Relaxed surfaces of Li2CaO (P4/nmm)

Miller indices refer to the conventional cell with roughly a = 3.4 Å, c = 23.9 Å. A slab's termination, or an adsorbate's site, needn't be the most stable one. Unless it was free, the lattice is the bulk crystal's, which may come from another functional.

A (001) slab (4 Ca, 8 Li and 4 O atoms), relaxed in r2SCAN with the first 9 atoms held:
16
Lattice="3.3895 0 0 0 3.3895 0 0 0 37.1208" pbc="T T F"
Li 0.847 0.847 13.057
Li 2.542 2.542 14.924
Li 0.847 0.847 16.722
Li 2.542 2.542 18.575
Li 0.847 0.847 20.471
O 0.847 0.847 22.449
Ca 2.542 2.542 22.44
Ca 0.847 0.847 24.826
O 2.542 2.542 24.82
Li 2.542 2.542 7.598
Li 0.847 0.847 9.497
Li 2.542 2.542 11.297
O 0.847 0.847 27.233
Ca 2.542 2.542 27.228
Ca 0.847 0.847 29.595
O 2.542 2.542 29.565

A (001) slab (4 Ca, 8 Li and 4 O atoms), relaxed in r2SCAN with the first 9 atoms held:
16
Lattice="3.3895 0 0 0 3.3895 0 0 0 37.2362" pbc="T T F"
Li 0.847 0.847 12.972
Li 2.542 2.542 14.826
Li 0.847 0.847 16.722
O 0.847 0.847 18.7
Ca 2.542 2.542 18.691
Ca 0.847 0.847 21.076
O 2.542 2.542 21.071
O 0.847 0.847 23.481
Ca 2.542 2.542 23.476
Li 2.542 2.542 7.454
Li 0.847 0.847 9.366
Li 2.542 2.542 11.2
Ca 0.847 0.847 25.86
O 2.542 2.542 25.851
Li 2.542 2.542 27.809
Li 0.847 0.847 29.68

A (111) slab (20 Ca, 40 Li and 20 O atoms), relaxed in r2SCAN with the first 28 atoms held:
80
Lattice="4.7935 0 0 2.3967 24.1891 0 0 0 26.7598" pbc="T T F"
O 4.793 2.965 11.349
Ca 2.397 2.974 11.35
Li 4.793 4.933 11.545
Li 2.397 6.82 11.733
Li 4.793 8.665 11.917
Li 2.397 10.453 12.095
Li 4.793 12.311 12.28
Li 2.397 14.1 12.458
Li 4.793 15.944 12.642
Li 2.397 17.831 12.83
O 2.397 19.799 13.026
Ca 4.793 19.79 13.025
Ca 2.397 22.164 13.261
O 4.793 22.159 13.261
Ca 2.397 0.363 13.499
O 4.793 0.368 13.499
O 2.397 2.728 13.734
Ca 4.793 2.736 13.735
Li 2.397 4.696 13.93
Li 4.793 6.582 14.118
Li 2.397 8.427 14.302
Li 4.793 10.216 14.48
Li 2.397 12.073 14.665
Li 4.793 13.862 14.843
Li 2.397 15.707 15.027
Li 4.793 17.593 15.215
Ca 2.397 19.553 15.41
O 4.793 19.562 15.411
Li 4.793 12.445 7.644
Li 2.397 14.589 7.695
Li 2.397 18.552 7.862
Li 4.793 16.452 7.979
O 2.397 20.366 8.331
Ca 4.793 20.397 8.291
Ca 2.397 22.677 8.523
O 4.793 22.663 8.567
Ca 2.397 0.816 8.756
O 4.793 0.82 8.807
Li 2.397 4.984 8.942
O 2.397 3.118 9.033
Ca 4.793 3.099 8.996
Li 2.397 9.056 9.33
Li 4.793 7.039 9.457
Li 2.397 12.484 9.815
Li 4.793 10.651 9.947
Li 4.793 14.242 10.009
Li 2.397 16.222 10.183
Li 4.793 18.114 10.399
Ca 2.397 20.041 10.633
O 4.793 20.056 10.619
O 2.397 22.405 10.882
Ca 4.793 22.417 10.896
O 2.397 0.606 11.12
Ca 4.793 0.591 11.135
O 2.397 21.921 15.639
Ca 4.793 21.935 15.625
O 2.397 0.121 15.878
Ca 4.793 0.11 15.864
Ca 2.397 2.485 16.126
O 4.793 2.471 16.141
Li 4.793 4.413 16.36
Li 2.397 6.305 16.577
Li 4.793 8.284 16.751
Li 4.793 11.876 16.813
Li 2.397 10.043 16.945
Li 4.793 15.488 17.303
Li 2.397 13.471 17.429
O 2.397 19.409 17.726
Li 2.397 17.542 17.818
Ca 4.793 19.428 17.763
Ca 2.397 21.711 18.004
O 4.793 21.706 17.953
Ca 4.793 24.039 18.237
O 2.397 24.052 18.193
O 2.397 2.161 18.429
Ca 4.793 2.13 18.469
Li 4.793 6.075 18.781
Li 2.397 3.974 18.897
Li 2.397 7.938 19.065
Li 4.793 10.082 19.116
